Relaxed crystal structures

PrBi2O4I (P4/mmm), relaxed in r2SCAN+rVV10:
{"group": "P4/mmm", "cell": {"a": 3.982, "c": 9.651}, "sites": [["Pr", "1a", 0, 0, 0], ["Bi", "2h", 0.5, 0.5, 0.2623], ["O", "4i", 0, 0.5, 0.1529], ["I", "1b", 0, 0, 0.5]]}

Bi2PdO4 (I4mm), relaxed in r2SCAN+rVV10:
{"group": "I4mm", "cell": {"a": 5.632, "c": 6.902}, "sites": [["Bi", "4b", 0, 0.5, 0], ["Pd", "2a", 0, 0, 0.1782], ["O", "8c", 0.2494, 0.2494, 0.1633]]}

LiBiO2 (Cc), relaxed in r2SCAN+rVV10:
{"group": "Cc", "cell": {"a": 7.873, "b": 7.598, "c": 5.32, "beta": 133.83}, "sites": [["Bi", "4a", 0.103, 0.859, 0.063], ["Li", "4a", 0.1577, 0.3859, 0.0644], ["O", "4a", 0.3961, 0.7696, 0.6209], ["O", "4a", 0.2137, 0.6344, -0.0156]]}

LiBiO2 (Fdd2), relaxed in r2SCAN+rVV10:
{"group": "Fdd2", "cell": {"a": 7.038, "b": 9.374, "c": 6.585}, "sites": [["Li", "8a", 0, 0, 0.043], ["Bi", "8a", 0, 0, 0.5017], ["O", "16b", 0.0397, 0.2535, 0.5063]]}
